Relaxed structures from a DFT study of EtNH2 adsorbed on bare cubic TaN(100), distorted

They can include metastable forms and reference structures, such as a clean host or a free molecule. Learned potentials proposed many of the starting structures, and made any amorphous part.

A slab (C2H7N49Ta48), relaxed in r2SCAN+rVV10 with the first 32 atoms held:
106
Lattice="12.4087 0 0 0 12.4087 0 0 0 26" pbc="T T F"
N 0 0 5
N 3.102 0 5
N 6.204 0 5
N 9.306 0 5
Ta 1.551 1.551 5
Ta 4.653 1.551 5
Ta 7.755 1.551 5
Ta 10.858 1.551 5
N 0 3.102 5
N 3.102 3.102 5
N 6.204 3.102 5
N 9.306 3.102 5
Ta 1.551 4.653 5
Ta 4.653 4.653 5
Ta 7.755 4.653 5
Ta 10.858 4.653 5
N 0 6.204 5
N 3.102 6.204 5
N 6.204 6.204 5
N 9.306 6.204 5
Ta 1.551 7.755 5
Ta 4.653 7.755 5
Ta 7.755 7.755 5
Ta 10.858 7.755 5
N 0 9.306 5
N 3.102 9.306 5
N 6.204 9.306 5
N 9.306 9.306 5
Ta 1.551 10.858 5
Ta 4.653 10.858 5
Ta 7.755 10.858 5
Ta 10.858 10.858 5
N 4.59 1.373 7.1
N 10.839 1.382 7.142
N 1.6 1.743 7.104
Ta 9.443 3.112 7.114
N 1.588 4.468 7.096
N 7.749 4.48 7.144
N 10.857 4.826 7.143
N 4.652 4.852 7.06
Ta 9.164 6.192 7.117
N 4.622 7.558 7.103
N 10.844 7.581 7.143
N 1.611 7.932 7.109
N 7.775 7.928 7.128
Ta 9.455 9.307 7.114
N 1.602 10.665 7.103
N 7.763 10.68 7.145
N 4.599 11.043 7.102
N 10.852 11.028 7.145
Ta 9.159 12.399 7.112
Ta 2.878 0.001 7.159
N 7.768 1.716 7.151
Ta 3.318 3.131 7.175
Ta 6.051 3.104 7.218
Ta 12.319 3.102 7.23
Ta 0.154 6.207 7.19
Ta 2.906 6.191 7.17
Ta 3.322 9.296 7.156
Ta 6.06 9.302 7.197
Ta 12.329 9.302 7.227
Ta 0.145 12.407 7.189
Ta 6.285 12.405 7.223
Ta 6.302 6.199 7.261
Ta 4.777 1.444 9.218
Ta 7.624 1.425 9.248
Ta 1.428 1.628 9.221
Ta 10.978 1.663 9.238
Ta 10.975 4.54 9.239
Ta 1.414 4.579 9.22
Ta 7.644 4.766 9.248
Ta 4.772 7.709 9.222
Ta 7.654 7.651 9.231
Ta 1.429 7.837 9.227
Ta 10.99 7.871 9.241
Ta 10.989 10.74 9.244
Ta 1.434 10.773 9.222
Ta 4.777 10.93 9.223
Ta 7.629 10.971 9.243
N 9.316 3.097 9.349
Ta 4.719 4.664 9.281
N 9.298 12.406 9.345
N 3.114 3.074 9.369
N 3.059 6.216 9.367
N 9.307 6.2 9.355
N 3.14 9.313 9.367
N 9.321 9.31 9.35
N 3.067 12.403 9.359
N 6.256 3.082 9.546
N 12.378 6.206 9.545
N 12.376 12.407 9.543
N 6.245 9.306 9.557
N 6.192 6.225 9.827
N 0.019 3.102 9.911
N 0.023 9.307 9.933
N 6.184 12.4 9.949
N 4.538 4.655 11.554
H 3.718 5.232 11.746
H 5.34 5.208 11.861
H 3.587 2.853 11.973
H 5.347 2.817 12.095
C 4.457 3.404 12.339
C 4.359 3.649 13.833
H 3.467 4.229 14.078
H 5.233 4.192 14.2
H 4.302 2.702 14.371

A slab (C2H7N49Ta48), relaxed in r2SCAN+rVV10 with the first 32 atoms held:
106
Lattice="12.4087 0 0 0 12.4087 0 0 0 26" pbc="T T F"
N 0 0 5
N 3.102 0 5
N 6.204 0 5
N 9.306 0 5
Ta 1.551 1.551 5
Ta 4.653 1.551 5
Ta 7.755 1.551 5
Ta 10.858 1.551 5
N 0 3.102 5
N 3.102 3.102 5
N 6.204 3.102 5
N 9.306 3.102 5
Ta 1.551 4.653 5
Ta 4.653 4.653 5
Ta 7.755 4.653 5
Ta 10.858 4.653 5
N 0 6.204 5
N 3.102 6.204 5
N 6.204 6.204 5
N 9.306 6.204 5
Ta 1.551 7.755 5
Ta 4.653 7.755 5
Ta 7.755 7.755 5
Ta 10.858 7.755 5
N 0 9.306 5
N 3.102 9.306 5
N 6.204 9.306 5
N 9.306 9.306 5
Ta 1.551 10.858 5
Ta 4.653 10.858 5
Ta 7.755 10.858 5
Ta 10.858 10.858 5
N 4.589 1.375 7.103
N 10.841 1.378 7.141
N 1.598 1.743 7.107
N 7.768 1.718 7.15
Ta 9.449 3.106 7.113
N 1.586 4.468 7.094
N 7.754 4.478 7.134
N 10.855 4.825 7.142
N 4.661 4.853 7.061
Ta 9.167 6.198 7.12
N 4.632 7.553 7.104
N 10.848 7.58 7.144
N 1.613 7.928 7.111
N 7.773 7.929 7.132
Ta 9.457 9.303 7.115
N 1.606 10.665 7.104
N 7.765 10.681 7.146
N 4.597 11.041 7.103
N 10.849 11.026 7.144
Ta 9.156 12.402 7.112
Ta 2.879 0.002 7.158
Ta 3.315 3.133 7.172
Ta 6.05 3.101 7.218
Ta 12.319 3.1 7.231
Ta 0.156 6.207 7.19
Ta 2.911 6.187 7.171
Ta 3.321 9.291 7.152
Ta 6.064 9.303 7.203
Ta 12.331 9.302 7.226
Ta 0.145 12.406 7.19
Ta 6.283 12.406 7.224
Ta 6.312 6.2 7.267
Ta 4.777 1.445 9.225
Ta 7.625 1.428 9.246
Ta 1.432 1.626 9.223
Ta 10.979 1.662 9.238
Ta 10.977 4.541 9.239
Ta 1.416 4.581 9.217
Ta 7.656 4.76 9.229
Ta 4.76 7.747 9.217
Ta 7.664 7.66 9.231
Ta 1.431 7.838 9.228
Ta 10.993 7.871 9.243
Ta 10.991 10.739 9.244
Ta 1.438 10.772 9.223
Ta 4.777 10.925 9.223
Ta 7.631 10.969 9.244
Ta 4.724 4.657 9.276
N 9.299 12.407 9.345
N 3.115 3.071 9.38
N 9.316 3.099 9.35
N 3.062 6.217 9.362
N 9.312 6.202 9.358
N 3.141 9.318 9.38
N 9.322 9.31 9.353
N 3.068 12.401 9.357
N 6.256 3.081 9.547
N 12.381 6.206 9.545
N 12.377 12.406 9.543
N 6.25 9.309 9.574
N 6.172 6.229 9.757
N 0.02 3.102 9.907
N 0.024 9.309 9.938
N 6.184 12.4 9.941
N 4.446 4.594 11.54
H 3.751 3.863 11.696
H 3.976 5.474 11.754
H 6.048 3.45 12.214
H 6.307 5.191 12.247
C 5.583 4.404 12.469
C 5.161 4.444 13.926
H 4.437 3.657 14.149
H 4.709 5.405 14.179
H 6.025 4.298 14.576

A slab (C2H7N49Ta48), relaxed in r2SCAN+rVV10 with the first 32 atoms held:
106
Lattice="12.4087 0 0 0 12.4087 0 0 0 26" pbc="T T F"
N 0 0 5
N 3.102 0 5
N 6.204 0 5
N 9.306 0 5
Ta 1.551 1.551 5
Ta 4.653 1.551 5
Ta 7.755 1.551 5
Ta 10.858 1.551 5
N 0 3.102 5
N 3.102 3.102 5
N 6.204 3.102 5
N 9.306 3.102 5
Ta 1.551 4.653 5
Ta 4.653 4.653 5
Ta 7.755 4.653 5
Ta 10.858 4.653 5
N 0 6.204 5
N 3.102 6.204 5
N 6.204 6.204 5
N 9.306 6.204 5
Ta 1.551 7.755 5
Ta 4.653 7.755 5
Ta 7.755 7.755 5
Ta 10.858 7.755 5
N 0 9.306 5
N 3.102 9.306 5
N 6.204 9.306 5
N 9.306 9.306 5
Ta 1.551 10.858 5
Ta 4.653 10.858 5
Ta 7.755 10.858 5
Ta 10.858 10.858 5
N 4.588 1.374 7.1
N 10.839 1.381 7.141
N 1.603 1.743 7.1
Ta 9.447 3.111 7.114
N 1.59 4.47 7.095
N 7.752 4.481 7.141
N 10.856 4.826 7.144
N 4.658 4.855 7.061
Ta 9.166 6.195 7.119
N 4.627 7.557 7.102
N 10.846 7.582 7.144
N 1.611 7.93 7.109
N 7.775 7.93 7.128
Ta 9.456 9.308 7.114
N 1.602 10.664 7.104
N 7.763 10.681 7.144
N 4.599 11.042 7.102
N 10.851 11.028 7.146
Ta 9.158 12.401 7.114
Ta 2.879 0 7.16
N 7.77 1.718 7.153
Ta 3.321 3.133 7.174
Ta 6.053 3.103 7.217
Ta 12.321 3.102 7.226
Ta 0.156 6.207 7.191
Ta 2.911 6.191 7.172
Ta 3.321 9.294 7.154
Ta 6.062 9.304 7.199
Ta 12.329 9.302 7.227
Ta 0.146 12.407 7.188
Ta 6.285 12.407 7.224
Ta 6.308 6.2 7.266
Ta 4.785 1.443 9.22
Ta 7.629 1.426 9.249
Ta 1.424 1.631 9.219
Ta 10.98 1.665 9.239
Ta 10.979 4.538 9.241
Ta 1.413 4.574 9.218
Ta 7.649 4.763 9.242
Ta 4.769 7.728 9.219
Ta 7.659 7.654 9.228
Ta 1.432 7.835 9.227
Ta 10.991 7.871 9.242
Ta 10.991 10.74 9.244
Ta 1.438 10.772 9.222
Ta 4.778 10.927 9.223
Ta 7.632 10.969 9.242
Ta 4.708 4.656 9.279
N 9.301 12.406 9.346
N 3.112 3.074 9.363
N 9.317 3.098 9.35
N 3.063 6.213 9.364
N 9.309 6.2 9.355
N 3.142 9.315 9.375
N 9.323 9.31 9.351
N 3.07 12.405 9.357
N 12.379 6.206 9.544
N 12.377 12.407 9.542
N 6.258 3.081 9.553
N 6.248 9.308 9.566
N 6.181 6.225 9.792
N 0.019 3.101 9.928
N 0.026 9.307 9.931
N 6.186 12.398 9.945
N 4.655 4.626 11.577
H 3.341 2.242 11.797
H 2.571 4.637 11.817
H 4.983 5.57 11.779
H 5.419 4.01 11.857
C 3.45 4.313 12.387
C 3.366 2.839 12.712
H 4.221 2.519 13.313
H 2.457 2.626 13.276
H 3.465 4.904 13.307

A slab (C2H7N49Ta48), relaxed in r2SCAN+rVV10 with the first 32 atoms held:
106
Lattice="12.4087 0 0 0 12.4087 0 0 0 26" pbc="T T F"
N 0 0 5
N 3.102 0 5
N 6.204 0 5
N 9.306 0 5
Ta 1.551 1.551 5
Ta 4.653 1.551 5
Ta 7.755 1.551 5
Ta 10.858 1.551 5
N 0 3.102 5
N 3.102 3.102 5
N 6.204 3.102 5
N 9.306 3.102 5
Ta 1.551 4.653 5
Ta 4.653 4.653 5
Ta 7.755 4.653 5
Ta 10.858 4.653 5
N 0 6.204 5
N 3.102 6.204 5
N 6.204 6.204 5
N 9.306 6.204 5
Ta 1.551 7.755 5
Ta 4.653 7.755 5
Ta 7.755 7.755 5
Ta 10.858 7.755 5
N 0 9.306 5
N 3.102 9.306 5
N 6.204 9.306 5
N 9.306 9.306 5
Ta 1.551 10.858 5
Ta 4.653 10.858 5
Ta 7.755 10.858 5
Ta 10.858 10.858 5
N 4.594 1.365 7.106
N 10.781 1.393 7.101
N 1.561 1.736 7.14
N 7.768 1.741 7.135
N 1.541 4.454 7.118
N 7.73 4.464 7.142
N 4.606 4.823 7.107
N 10.889 4.831 7.055
Ta 2.909 6.191 7.139
Ta 9.146 6.156 7.123
N 4.589 7.574 7.105
N 10.827 7.562 7.112
N 1.581 7.953 7.117
Ta 9.481 9.297 7.141
N 1.563 10.666 7.138
N 7.764 10.658 7.138
N 4.61 11.033 7.106
N 10.802 11.031 7.112
Ta 2.893 12.407 7.117
Ta 9.106 12.407 7.12
Ta 0.07 0.001 7.204
Ta 3.28 3.099 7.155
Ta 6.054 3.097 7.205
Ta 9.465 3.145 7.174
Ta 12.258 3.098 7.25
Ta 0.12 6.204 7.24
Ta 6.279 6.202 7.217
N 7.795 7.908 7.156
Ta 3.292 9.308 7.157
Ta 6.07 9.287 7.203
Ta 12.28 9.307 7.223
Ta 6.282 12.406 7.216
Ta 1.414 1.452 9.245
Ta 4.749 1.496 9.214
Ta 7.624 1.45 9.237
Ta 10.962 1.478 9.214
Ta 1.454 4.738 9.223
Ta 4.736 4.723 9.222
Ta 1.456 7.695 9.219
Ta 4.753 7.681 9.22
Ta 10.952 7.819 9.21
Ta 1.416 10.947 9.242
Ta 4.757 10.905 9.216
Ta 10.963 10.895 9.224
Ta 7.631 10.957 9.235
N 3.11 3.096 9.322
N 9.281 3.068 9.343
Ta 10.877 4.606 9.265
Ta 7.581 4.759 9.252
Ta 7.604 7.633 9.258
N 3.122 9.309 9.325
N 9.324 9.316 9.336
N 3.071 6.21 9.437
N 9.269 6.212 9.372
N 3.071 12.402 9.395
N 9.285 12.402 9.397
N 0.048 3.087 9.58
N 6.213 3.099 9.566
N 0.044 9.318 9.635
N 6.233 9.3 9.56
N 12.351 6.223 9.668
N 6.16 6.199 9.945
N 6.164 12.405 9.864
N 12.377 12.405 9.914
N 10.718 4.652 11.533
H 9.892 5.223 11.718
H 11.514 5.217 11.831
H 9.786 2.849 11.987
H 11.547 2.832 12.108
C 10.652 3.414 12.342
C 10.555 3.687 13.831
H 9.658 4.262 14.068
H 11.424 4.245 14.186
H 10.51 2.749 14.387

A slab (C2H7N49Ta48), relaxed in rev-vdW-DF2 with the first 32 atoms held:
106
Lattice="12.4534 0 0 0 12.4534 0 0 0 26.0936" pbc="T T F"
N 0 0 5.018
N 3.113 0 5.018
N 6.226 0 5.018
N 9.339 0 5.018
Ta 1.557 1.557 5.018
Ta 4.67 1.557 5.018
Ta 7.783 1.557 5.018
Ta 10.897 1.557 5.018
N 0 3.113 5.018
N 3.113 3.113 5.018
N 6.226 3.113 5.018
N 9.339 3.113 5.018
Ta 1.557 4.67 5.018
Ta 4.67 4.67 5.018
Ta 7.783 4.67 5.018
Ta 10.897 4.67 5.018
N 0 6.226 5.018
N 3.113 6.226 5.018
N 6.226 6.226 5.018
N 9.339 6.226 5.018
Ta 1.557 7.783 5.018
Ta 4.67 7.783 5.018
Ta 7.783 7.783 5.018
Ta 10.897 7.783 5.018
N 0 9.339 5.018
N 3.113 9.339 5.018
N 6.226 9.339 5.018
N 9.339 9.339 5.018
Ta 1.557 10.897 5.018
Ta 4.67 10.897 5.018
Ta 7.783 10.897 5.018
Ta 10.897 10.897 5.018
N 4.634 1.382 7.146
N 1.571 4.489 7.148
N 4.677 4.85 7.097
N 4.651 7.601 7.148
N 1.576 10.712 7.15
N 4.64 11.075 7.15
Ta 2.929 -0.001 7.177
N 10.879 1.387 7.161
N 1.579 1.739 7.152
N 7.793 1.722 7.171
Ta 3.295 3.131 7.193
Ta 9.481 3.116 7.163
N 7.78 4.497 7.16
N 10.886 4.841 7.162
Ta 0.126 6.227 7.242
Ta 2.948 6.212 7.182
Ta 9.188 6.221 7.165
N 10.88 7.609 7.159
N 1.589 7.953 7.158
N 7.795 7.955 7.154
Ta 3.295 9.338 7.173
Ta 6.098 9.338 7.243
Ta 9.486 9.337 7.167
N 7.791 10.723 7.165
N 10.888 11.061 7.162
Ta 9.188 12.447 7.158
Ta 0.123 12.452 7.241
Ta 6.086 3.117 7.257
Ta 12.345 3.114 7.259
Ta 6.333 6.222 7.277
Ta 12.35 9.331 7.259
Ta 6.324 12.451 7.253
Ta 4.757 1.5 9.257
Ta 7.682 1.467 9.28
Ta 1.469 1.552 9.267
Ta 10.983 1.621 9.268
Ta 10.975 4.606 9.269
Ta 1.445 4.678 9.268
Ta 4.712 4.651 9.318
Ta 7.706 4.752 9.276
Ta 7.707 7.716 9.271
Ta 1.468 7.772 9.273
Ta 4.758 7.8 9.266
Ta 10.983 7.849 9.268
Ta 10.988 10.83 9.271
Ta 1.476 10.901 9.263
Ta 4.757 10.911 9.267
Ta 7.688 10.97 9.277
N 3.116 3.088 9.418
N 9.338 3.106 9.412
N 3.077 6.235 9.434
N 9.345 6.227 9.428
N 3.137 9.344 9.421
N 9.342 9.346 9.42
N 3.084 12.449 9.444
N 9.339 12.451 9.416
N 6.268 3.095 9.595
N 6.261 9.343 9.633
N 12.417 12.451 9.645
N 0.032 3.111 9.741
N 6.198 6.243 9.713
N 12.412 6.228 9.652
N 0.041 9.34 9.738
N 6.195 12.442 9.812
N 4.568 4.712 11.598
H 3.741 5.301 11.78
H 5.379 5.278 11.89
H 3.616 2.911 12.069
H 5.387 2.883 12.193
C 4.491 3.479 12.422
C 4.391 3.765 13.913
H 3.49 4.353 14.146
H 5.269 4.323 14.272
H 4.335 2.824 14.479

A slab (C2H7N49Ta48), relaxed in vdW-DF2 with the first 32 atoms held:
106
Lattice="12.7711 0 0 0 12.7711 0 0 0 26.7592" pbc="T T F"
N 0 0 5.146
N 3.193 0 5.146
N 6.385 0 5.146
N 9.578 0 5.146
Ta 1.596 1.596 5.146
Ta 4.789 1.596 5.146
Ta 7.981 1.596 5.146
Ta 11.175 1.596 5.146
N 0 3.193 5.146
N 3.193 3.193 5.146
N 6.385 3.193 5.146
N 9.578 3.193 5.146
Ta 1.596 4.789 5.146
Ta 4.789 4.789 5.146
Ta 7.981 4.789 5.146
Ta 11.175 4.789 5.146
N 0 6.385 5.146
N 3.193 6.385 5.146
N 6.385 6.385 5.146
N 9.578 6.385 5.146
Ta 1.596 7.981 5.146
Ta 4.789 7.981 5.146
Ta 7.981 7.981 5.146
Ta 11.175 7.981 5.146
N 0 9.578 5.146
N 3.193 9.578 5.146
N 6.385 9.578 5.146
N 9.578 9.578 5.146
Ta 1.596 11.175 5.146
Ta 4.789 11.175 5.146
Ta 7.981 11.175 5.146
Ta 11.175 11.175 5.146
N 4.727 1.399 7.32
N 1.662 1.804 7.326
Ta 9.64 3.326 7.334
N 1.645 4.624 7.321
N 4.761 4.976 7.283
Ta 9.504 6.246 7.332
N 4.725 7.78 7.326
N 8.049 8.085 7.338
N 1.661 8.187 7.327
Ta 9.662 9.705 7.329
N 1.648 11.008 7.33
N 4.738 11.342 7.327
Ta 9.504 12.645 7.332
Ta 0.184 0.032 7.403
Ta 2.951 0.017 7.376
N 11.122 1.502 7.354
N 8.029 1.692 7.359
Ta 3.436 3.2 7.393
Ta 6.198 3.172 7.433
N 7.882 4.631 7.395
N 11.269 4.945 7.372
Ta 0.185 6.418 7.403
Ta 2.959 6.397 7.387
N 11.119 7.878 7.353
Ta 6.204 9.543 7.405
Ta 3.434 9.566 7.376
N 7.899 11.006 7.381
N 11.268 11.341 7.385
Ta 12.724 3.206 7.513
Ta 6.428 6.364 7.517
Ta 12.723 9.593 7.508
Ta 6.439 12.746 7.505
Ta 4.945 1.43 9.534
Ta 7.843 1.431 9.546
Ta 11.312 1.75 9.541
Ta 7.852 7.824 9.528
Ta 11.324 8.146 9.541
Ta 1.454 11.075 9.549
Ta 4.938 11.258 9.549
Ta 1.442 1.732 9.551
N 3.186 3.193 9.599
N 9.6 3.179 9.599
Ta 1.417 4.7 9.555
Ta 11.29 4.654 9.563
Ta 4.876 4.828 9.605
Ta 7.814 4.926 9.592
N 3.169 6.395 9.601
N 9.538 6.366 9.602
Ta 4.956 7.837 9.555
Ta 1.45 8.111 9.55
N 3.201 9.589 9.584
N 9.616 9.584 9.6
Ta 11.321 11.045 9.572
Ta 7.843 11.304 9.57
N 3.185 12.763 9.589
N 9.556 12.761 9.603
N 12.739 0.023 9.791
N 6.437 3.146 9.804
N 12.725 6.407 9.788
N 6.426 9.553 9.787
N 0.003 3.208 10.288
N 6.407 6.417 10.31
N 0.018 9.592 10.297
N 6.373 12.748 10.306
N 4.612 4.808 11.942
H 3.709 5.261 12.113
H 5.323 5.47 12.269
H 3.929 2.868 12.373
H 5.668 3.101 12.564
C 4.691 3.546 12.761
C 4.487 3.792 14.261
H 3.501 4.223 14.458
H 5.245 4.472 14.656
H 4.559 2.85 14.808
